Relaxed structures from a DFT study of the reaction GaCH3(g) → GaCH3* (adsorption of a growth species) on H-covered InN(0001)-2×2 with N adatoms

They can include metastable forms and reference structures, such as a clean host or a free molecule. Learned potentials proposed many of the starting structures, and made any amorphous part.

A slab (B3CF9GaH18In48N51), relaxed in r2SCAN+rVV10 with the first 45 atoms held:
131
Lattice="12.2549 0 0 -6.1275 10.6131 0 0 0 30" pbc="T T F"
F 3.507 1.156 6
F 9.5 2.459 6
F -0.753 3.46 6
F -2.62 4.693 6
F 3.373 5.997 6
F 5.375 6.998 6
F 3.507 8.231 6
F -2.754 9.535 6
F -0.753 10.536 6
B 4.085 0 6.457
B -2.042 3.538 6.457
B 4.085 7.075 6.457
H 10.213 0 6.987
H 1.021 1.769 6.987
H 7.149 1.769 6.987
H 4.085 3.538 6.987
H 1.021 5.307 6.987
H 7.149 5.307 6.987
H -2.043 7.075 6.987
H -5.106 8.844 6.987
H 1.021 8.844 6.987
N 4.085 0 7.997
N 10.213 0 7.997
N 1.021 1.769 7.997
N 7.149 1.769 7.997
N -2.042 3.538 7.997
N 4.085 3.538 7.997
N 1.021 5.307 7.997
N 7.149 5.307 7.997
N -2.043 7.075 7.997
N 4.085 7.075 7.997
N -5.106 8.844 7.997
N 1.021 8.844 7.997
In 2.042 0 8.685
In 8.17 0 8.685
In -1.021 1.769 8.685
In 5.106 1.769 8.685
In 2.042 3.538 8.685
In 8.17 3.538 8.685
In -1.021 5.307 8.685
In 5.106 5.307 8.685
In -4.085 7.075 8.685
In 2.042 7.075 8.685
In -1.021 8.844 8.685
In 5.106 8.844 8.685
N 5.108 1.783 10.836
N 2.051 3.537 10.835
N -1.022 5.306 10.848
N 5.105 5.291 10.849
N 2.046 7.064 10.85
N 8.165 7.082 10.835
N -1.033 8.842 10.849
N 5.117 8.853 10.836
N -4.099 10.604 10.849
N 8.177 0.012 10.852
N 11.223 1.772 10.855
N 8.178 3.529 10.855
In 4.08 0.022 11.527
In 1.015 1.768 11.525
In 1.015 5.297 11.544
In 7.151 5.301 11.524
In -2.048 7.066 11.543
In 4.107 7.083 11.528
In 1.017 8.837 11.507
In 7.128 1.783 11.56
In -2.038 3.546 11.581
In 4.088 3.528 11.576
In 7.138 8.843 11.575
In 4.108 10.603 11.56
N 4.076 0.052 13.705
N 1.004 1.77 13.668
N 7.098 1.79 13.74
N 4.087 3.513 13.745
N 1.017 5.294 13.708
N 7.158 5.292 13.667
N -2.052 7.066 13.707
N 4.134 7.094 13.705
N 1.013 8.83 13.663
N 7.125 8.834 13.745
N 4.128 10.58 13.741
N -2.022 3.573 13.807
In 8.174 0.006 14.252
In 2.078 7.062 14.297
In -1.051 8.868 14.297
In 2.022 0.015 14.371
In -0.999 1.754 14.401
In 2.028 3.511 14.388
In 8.146 3.549 14.399
In 5.13 5.296 14.372
In 8.154 7.05 14.388
In -0.981 5.377 14.483
In 5.078 1.769 14.551
In 5.121 8.821 14.552
N 2.028 10.586 16.386
N 1.979 0.045 16.499
N 1.993 3.478 16.519
N 5.177 5.275 16.5
N 8.143 7.003 16.518
N 2.078 7.089 16.456
N -1.029 8.882 16.456
N 11.218 1.762 16.61
N 8.172 3.52 16.609
N -0.943 5.443 16.832
N 5.075 1.764 16.908
In 1.007 8.823 16.876
N 5.117 8.815 16.908
In -2.004 3.604 16.986
In 7.237 1.704 17.248
In 10.112 0.045 17.252
In 3.997 3.669 17.329
In 1.213 5.313 17.334
In 4.054 6.921 17.333
In -2.134 7.244 17.334
In -4.949 8.833 17.327
In -2.162 10.509 17.334
In 1.017 1.758 17.367
In 7.142 5.297 17.366
N 3.075 5.328 18.587
N -3.053 8.864 18.587
N 8.735 0.957 18.947
H 1.004 1.748 19.128
H 7.151 5.278 19.127
H 1.165 9.118 19.068
H 9.146 1.668 19.557
H 3.078 5.314 19.607
H -3.069 8.858 19.607
Ga 1.814 10.272 19.976
C 1.635 10.107 21.901
H 1.956 9.115 22.221
H 0.584 10.22 22.171
H 8.346 0.25 22.426

A slab (B3CF9GaH18In48N51), relaxed in r2SCAN+rVV10 with the first 45 atoms held:
131
Lattice="12.2549 0 0 -6.1275 10.6131 0 0 0 30" pbc="T T F"
F 3.507 1.156 6
F 9.5 2.459 6
F -0.753 3.46 6
F -2.62 4.693 6
F 3.373 5.997 6
F 5.375 6.998 6
F 3.507 8.231 6
F -2.754 9.535 6
F -0.753 10.536 6
B 4.085 0 6.457
B -2.042 3.538 6.457
B 4.085 7.075 6.457
H 10.213 0 6.987
H 1.021 1.769 6.987
H 7.149 1.769 6.987
H 4.085 3.538 6.987
H 1.021 5.307 6.987
H 7.149 5.307 6.987
H -2.043 7.075 6.987
H -5.106 8.844 6.987
H 1.021 8.844 6.987
N 4.085 0 7.997
N 10.213 0 7.997
N 1.021 1.769 7.997
N 7.149 1.769 7.997
N -2.042 3.538 7.997
N 4.085 3.538 7.997
N 1.021 5.307 7.997
N 7.149 5.307 7.997
N -2.043 7.075 7.997
N 4.085 7.075 7.997
N -5.106 8.844 7.997
N 1.021 8.844 7.997
In 2.042 0 8.685
In 8.17 0 8.685
In -1.021 1.769 8.685
In 5.106 1.769 8.685
In 2.042 3.538 8.685
In 8.17 3.538 8.685
In -1.021 5.307 8.685
In 5.106 5.307 8.685
In -4.085 7.075 8.685
In 2.042 7.075 8.685
In -1.021 8.844 8.685
In 5.106 8.844 8.685
N 8.179 0.001 10.838
N 5.106 1.772 10.836
N 11.235 1.753 10.846
N 8.163 3.52 10.85
N 2.04 3.556 10.843
N -1.007 5.314 10.847
N -4.082 7.092 10.838
N -1.02 8.844 10.846
N 5.106 8.857 10.836
N -4.085 10.611 10.849
N 5.097 5.298 10.864
N 2.031 7.055 10.855
In 4.091 0.007 11.549
In 1.024 1.774 11.524
In -2.032 3.538 11.516
In 7.156 5.306 11.507
In -2.031 7.075 11.543
In 4.082 7.099 11.533
In 1.025 8.838 11.524
In 7.13 1.753 11.554
In 4.082 3.513 11.559
In 1.01 5.307 11.609
In 7.13 8.86 11.555
In 4.092 10.605 11.576
N 4.106 0.019 13.727
N 7.111 1.736 13.722
N 1.033 1.788 13.667
N -2.029 3.539 13.69
N 4.091 3.484 13.739
N 7.17 5.31 13.664
N -2.031 7.077 13.707
N 4.093 7.134 13.723
N 1.033 8.831 13.667
N 7.111 8.877 13.723
N 4.103 10.597 13.745
N 0.982 5.306 13.823
In 5.098 5.311 14.24
In 8.17 3.504 14.297
In -4.088 7.112 14.308
In 2.046 0.03 14.372
In -0.991 1.771 14.376
In 2.047 3.509 14.41
In 2.051 7.105 14.399
In -0.992 8.849 14.377
In 2.042 10.585 14.383
In -1.106 5.305 14.482
In 5.116 1.744 14.551
In 5.116 8.867 14.552
N 5.134 5.308 16.375
N 2.034 0.076 16.5
N -0.946 1.782 16.508
N 8.141 3.514 16.456
N 8.14 7.099 16.466
N -0.946 8.833 16.508
N 2.034 10.537 16.51
N 2.056 3.548 16.617
N 2.057 7.067 16.608
N -1.177 5.309 16.832
N 5.129 1.748 16.908
In 7.17 5.306 16.871
N 5.128 8.869 16.908
In 0.947 5.309 16.989
In 4.098 3.65 17.246
In 4.098 6.967 17.246
In 10.146 0.144 17.328
In 7.301 1.721 17.343
In 10.116 3.376 17.326
In -2.14 7.242 17.333
In -4.954 8.896 17.342
In -2.109 10.474 17.323
In 1.029 1.766 17.366
In 1.028 8.845 17.366
N 9.177 1.775 18.587
N -3.078 8.849 18.587
N 3.997 5.316 18.941
H 1.035 1.776 19.127
H 6.84 5.309 19.069
H 1.038 8.827 19.128
H 3.174 5.314 19.547
H 9.191 1.769 19.607
H -3.064 8.859 19.607
Ga 5.516 5.288 19.974
C 5.725 5.225 21.903
H 5.915 4.193 22.205
H 6.576 5.83 22.214
H 4.825 5.573 22.409

A slab (B3CF9GaH18In48N51), relaxed in r2SCAN+rVV10 with the first 45 atoms held:
131
Lattice="12.2549 0 0 -6.1275 10.6131 0 0 0 30" pbc="T T F"
F 3.507 1.156 6
F 9.5 2.459 6
F -0.753 3.46 6
F -2.62 4.693 6
F 3.373 5.997 6
F 5.375 6.998 6
F 3.507 8.231 6
F -2.754 9.535 6
F -0.753 10.536 6
B 4.085 0 6.457
B -2.042 3.538 6.457
B 4.085 7.075 6.457
H 10.213 0 6.987
H 1.021 1.769 6.987
H 7.149 1.769 6.987
H 4.085 3.538 6.987
H 1.021 5.307 6.987
H 7.149 5.307 6.987
H -2.043 7.075 6.987
H -5.106 8.844 6.987
H 1.021 8.844 6.987
N 4.085 0 7.997
N 10.213 0 7.997
N 1.021 1.769 7.997
N 7.149 1.769 7.997
N -2.042 3.538 7.997
N 4.085 3.538 7.997
N 1.021 5.307 7.997
N 7.149 5.307 7.997
N -2.043 7.075 7.997
N 4.085 7.075 7.997
N -5.106 8.844 7.997
N 1.021 8.844 7.997
In 2.042 0 8.685
In 8.17 0 8.685
In -1.021 1.769 8.685
In 5.106 1.769 8.685
In 2.042 3.538 8.685
In 8.17 3.538 8.685
In -1.021 5.307 8.685
In 5.106 5.307 8.685
In -4.085 7.075 8.685
In 2.042 7.075 8.685
In -1.021 8.844 8.685
In 5.106 8.844 8.685
N 8.178 0.003 10.84
N 5.106 1.777 10.835
N 11.233 1.756 10.847
N 8.167 3.516 10.841
N 2.046 3.556 10.835
N -1.014 5.314 10.837
N -4.079 7.096 10.83
N 2.037 7.055 10.845
N -1.022 8.84 10.847
N 5.106 8.851 10.835
N 5.088 5.298 10.852
N -4.086 10.608 10.851
In 4.095 0.011 11.547
In 1.028 1.78 11.526
In -2.034 3.545 11.532
In 7.152 5.305 11.483
In 1.028 8.831 11.526
In 7.129 1.76 11.565
In 4.083 3.519 11.577
In 1.007 5.307 11.591
In -2.033 7.067 11.558
In 4.082 7.092 11.551
In 7.129 8.853 11.565
In 4.096 10.601 11.574
N 7.166 5.309 13.602
N 4.111 0.026 13.72
N 1.041 1.803 13.658
N 7.11 1.751 13.725
N 4.089 3.501 13.743
N -2.031 3.553 13.695
N -2.033 7.063 13.713
N 4.09 7.115 13.725
N 1.041 8.816 13.658
N 7.11 8.861 13.726
N 4.109 10.59 13.737
N 0.978 5.306 13.756
In 8.157 3.546 14.326
In 5.138 5.311 14.295
In 8.153 7.068 14.336
In 2.04 0.031 14.353
In -0.99 1.778 14.358
In 2.035 3.548 14.444
In 2.038 7.067 14.435
In -0.99 8.844 14.358
In 2.037 10.584 14.362
In -1.06 5.305 14.522
In 5.107 1.763 14.556
In 5.106 8.847 14.557
N 8.119 3.559 16.44
N 5.198 5.309 16.396
N 8.117 7.056 16.449
N 2.033 0.076 16.472
N -0.937 1.782 16.482
N -0.937 8.836 16.482
N 2.031 10.539 16.479
N 2.037 3.582 16.586
N 2.038 7.033 16.579
N -1.157 5.308 16.776
N 5.115 1.764 16.889
N 5.115 8.853 16.89
In 10.147 0.15 17.294
In 7.312 1.746 17.285
In 1.053 1.797 17.323
In 10.101 3.389 17.266
In 4.075 3.705 17.271
In 7.169 5.306 17.253
In 4.074 6.913 17.273
In -2.153 7.229 17.265
In 1.052 8.815 17.323
In -4.943 8.873 17.285
In -2.108 10.469 17.295
In 0.933 5.309 17.428
N 9.187 1.772 18.535
N -3.067 8.849 18.535
N 3.809 5.312 18.915
H 7.156 5.298 19.016
H 1.062 1.749 19.086
H 1.063 8.853 19.086
H 9.191 1.783 19.554
H 4.601 5.312 19.561
H -3.062 8.838 19.554
Ga 2.091 5.308 19.751
C 2.076 5.304 21.711
H 1.473 4.474 22.084
H 3.088 5.217 22.108
H 1.63 6.23 22.079

A slab (B3CF9GaH18In48N51), relaxed in r2SCAN+rVV10 with the first 45 atoms held:
131
Lattice="12.2549 0 0 -6.1275 10.6131 0 0 0 30" pbc="T T F"
F 3.507 1.156 6
F 9.5 2.459 6
F -0.753 3.46 6
F -2.62 4.693 6
F 3.373 5.997 6
F 5.375 6.998 6
F 3.507 8.231 6
F -2.754 9.535 6
F -0.753 10.536 6
B 4.085 0 6.457
B -2.042 3.538 6.457
B 4.085 7.075 6.457
H 10.213 0 6.987
H 1.021 1.769 6.987
H 7.149 1.769 6.987
H 4.085 3.538 6.987
H 1.021 5.307 6.987
H 7.149 5.307 6.987
H -2.043 7.075 6.987
H -5.106 8.844 6.987
H 1.021 8.844 6.987
N 4.085 0 7.997
N 10.213 0 7.997
N 1.021 1.769 7.997
N 7.149 1.769 7.997
N -2.042 3.538 7.997
N 4.085 3.538 7.997
N 1.021 5.307 7.997
N 7.149 5.307 7.997
N -2.043 7.075 7.997
N 4.085 7.075 7.997
N -5.106 8.844 7.997
N 1.021 8.844 7.997
In 2.042 0 8.685
In 8.17 0 8.685
In -1.021 1.769 8.685
In 5.106 1.769 8.685
In 2.042 3.538 8.685
In 8.17 3.538 8.685
In -1.021 5.307 8.685
In 5.106 5.307 8.685
In -4.085 7.075 8.685
In 2.042 7.075 8.685
In -1.021 8.844 8.685
In 5.106 8.844 8.685
N 8.168 0.006 10.836
N 5.112 1.78 10.835
N 11.217 1.765 10.841
N 2.053 3.556 10.841
N -1.014 5.317 10.835
N 5.092 5.304 10.845
N -4.079 7.077 10.836
N 2.047 7.061 10.845
N 5.109 8.849 10.837
N -4.08 10.596 10.841
N 8.16 3.528 10.851
N -1.024 8.831 10.851
In 4.101 0.011 11.539
In 1.019 1.765 11.483
In -2.041 3.558 11.539
In 7.134 5.305 11.526
In 1.028 8.831 11.526
In 7.133 1.766 11.574
In 4.102 3.53 11.577
In 1.006 5.318 11.577
In -2.037 7.06 11.574
In 4.091 7.086 11.565
In 7.137 8.84 11.559
In 4.087 10.601 11.558
N 1.015 1.757 13.602
N 4.122 0.028 13.709
N 7.117 1.759 13.738
N 4.114 3.515 13.743
N -2.036 3.583 13.709
N 0.988 5.321 13.743
N 7.114 5.309 13.658
N -2.035 7.043 13.738
N 4.108 7.116 13.739
N 1.041 8.815 13.658
N 7.133 8.841 13.713
N 4.09 10.598 13.713
In 2.048 0.02 14.326
In -1.007 1.783 14.327
In 2.026 3.51 14.305
In 8.151 3.559 14.354
In 5.101 5.322 14.434
In 2.059 7.078 14.435
In 8.15 7.05 14.369
In -0.993 8.838 14.353
In 2.031 10.583 14.368
In 5.124 8.875 14.522
In 5.108 1.764 14.557
In -1.026 5.306 14.558
N 2.054 0.058 16.441
N -0.977 1.808 16.441
N 1.997 3.459 16.404
N 8.114 3.587 16.473
N 8.119 7.008 16.491
N -0.951 8.821 16.472
N 2.01 10.536 16.49
N 5.071 5.337 16.578
N 2.086 7.061 16.579
N 5.176 8.966 16.776
N 5.11 1.761 16.89
N -1.03 5.305 16.89
In 10.14 0.176 17.265
In 1.01 1.75 17.253
In 7.312 1.756 17.295
In 10.112 3.413 17.287
In 3.949 3.633 17.272
In 1.172 5.237 17.273
In 7.107 5.293 17.324
In -2.135 7.21 17.295
In 1.03 8.802 17.323
In -4.918 8.87 17.266
In -2.1 10.463 17.286
In 4.131 7.155 17.428
N 9.197 1.778 18.536
N -3.057 8.854 18.535
N 2.694 4.667 18.917
H 1.012 1.752 19.017
H 7.128 5.253 19.087
H 0.982 8.805 19.087
H 9.204 1.769 19.555
H 2.3 3.981 19.565
H -3.068 8.857 19.554
Ga 3.562 6.151 19.752
C 3.563 6.16 21.713
H 3.318 5.171 22.103
H 4.53 6.473 22.106
H 2.812 6.87 22.067

A slab (B3CF9GaH18In48N51), relaxed in r2SCAN+rVV10 with the first 45 atoms held:
131
Lattice="12.2549 0 0 -6.1275 10.6131 0 0 0 30" pbc="T T F"
F 3.507 1.156 6
F 9.5 2.459 6
F -0.753 3.46 6
F -2.62 4.693 6
F 3.373 5.997 6
F 5.375 6.998 6
F 3.507 8.231 6
F -2.754 9.535 6
F -0.753 10.536 6
B 4.085 0 6.457
B -2.042 3.538 6.457
B 4.085 7.075 6.457
H 10.213 0 6.987
H 1.021 1.769 6.987
H 7.149 1.769 6.987
H 4.085 3.538 6.987
H 1.021 5.307 6.987
H 7.149 5.307 6.987
H -2.043 7.075 6.987
H -5.106 8.844 6.987
H 1.021 8.844 6.987
N 4.085 0 7.997
N 10.213 0 7.997
N 1.021 1.769 7.997
N 7.149 1.769 7.997
N -2.042 3.538 7.997
N 4.085 3.538 7.997
N 1.021 5.307 7.997
N 7.149 5.307 7.997
N -2.043 7.075 7.997
N 4.085 7.075 7.997
N -5.106 8.844 7.997
N 1.021 8.844 7.997
In 2.042 0 8.685
In 8.17 0 8.685
In -1.021 1.769 8.685
In 5.106 1.769 8.685
In 2.042 3.538 8.685
In 8.17 3.538 8.685
In -1.021 5.307 8.685
In 5.106 5.307 8.685
In -4.085 7.075 8.685
In 2.042 7.075 8.685
In -1.021 8.844 8.685
In 5.106 8.844 8.685
N 8.184 0.015 10.83
N 5.109 1.779 10.837
N 2.056 3.55 10.835
N 8.166 3.535 10.847
N -1.014 5.311 10.835
N 5.092 5.292 10.845
N -4.086 7.084 10.84
N -1.038 8.831 10.841
N 5.112 8.848 10.835
N -4.096 10.606 10.847
N 11.231 1.765 10.851
N 2.044 7.055 10.852
In 4.087 0.011 11.532
In 1.028 1.78 11.526
In -2.038 3.552 11.547
In 7.134 5.306 11.526
In 1.019 8.846 11.483
In 7.137 1.773 11.558
In 4.092 3.525 11.591
In 1.006 5.295 11.577
In -2.04 7.054 11.565
In 4.101 7.081 11.551
In 7.133 8.847 11.574
In 4.102 10.601 11.565
N 1.015 8.861 13.603
N 4.093 0.018 13.695
N 1.041 1.803 13.658
N 7.134 1.77 13.713
N -2.032 3.573 13.72
N 0.988 5.291 13.743
N 7.114 5.31 13.658
N -2.038 7.033 13.726
N 4.117 7.1 13.725
N 7.117 8.853 13.738
N 4.119 10.588 13.727
N 4.106 3.5 13.756
In 2.031 7.105 14.296
In -1.007 8.837 14.326
In 2.045 10.595 14.337
In 2.034 0.031 14.358
In -0.993 1.782 14.353
In 2.055 3.536 14.444
In 8.154 3.564 14.358
In 5.101 5.299 14.435
In 8.148 7.056 14.362
In 5.124 1.735 14.521
In -1.026 5.304 14.557
In 5.109 8.846 14.557
N 2 7.156 16.396
N -0.977 8.811 16.441
N 2.052 10.557 16.45
N 2.012 0.08 16.482
N -0.95 1.798 16.472
N 8.121 3.606 16.482
N 8.112 7.029 16.479
N 2.084 3.555 16.585
N 5.072 5.282 16.579
N 5.176 1.652 16.776
N -1.03 5.312 16.889
N 5.11 8.856 16.89
In 10.155 0.156 17.286
In 7.337 1.749 17.265
In 1.031 1.81 17.324
In 10.121 3.409 17.295
In 7.109 5.319 17.323
In 1.171 5.382 17.271
In 3.95 6.985 17.274
In -2.144 7.206 17.285
In -4.944 8.863 17.294
In 1.011 8.861 17.253
In -2.115 10.443 17.266
In 4.132 3.463 17.427
N 9.197 1.768 18.536
N -3.058 8.842 18.535
N 2.695 5.954 18.916
H 1.011 8.845 19.017
H 0.982 1.794 19.087
H 7.136 5.346 19.087
H 9.185 1.767 19.555
H 2.298 6.639 19.563
H -3.05 8.851 19.554
Ga 3.546 4.46 19.751
C 3.554 4.464 21.712
H 3.441 3.458 22.115
H 4.511 4.86 22.06
H 2.755 5.099 22.096
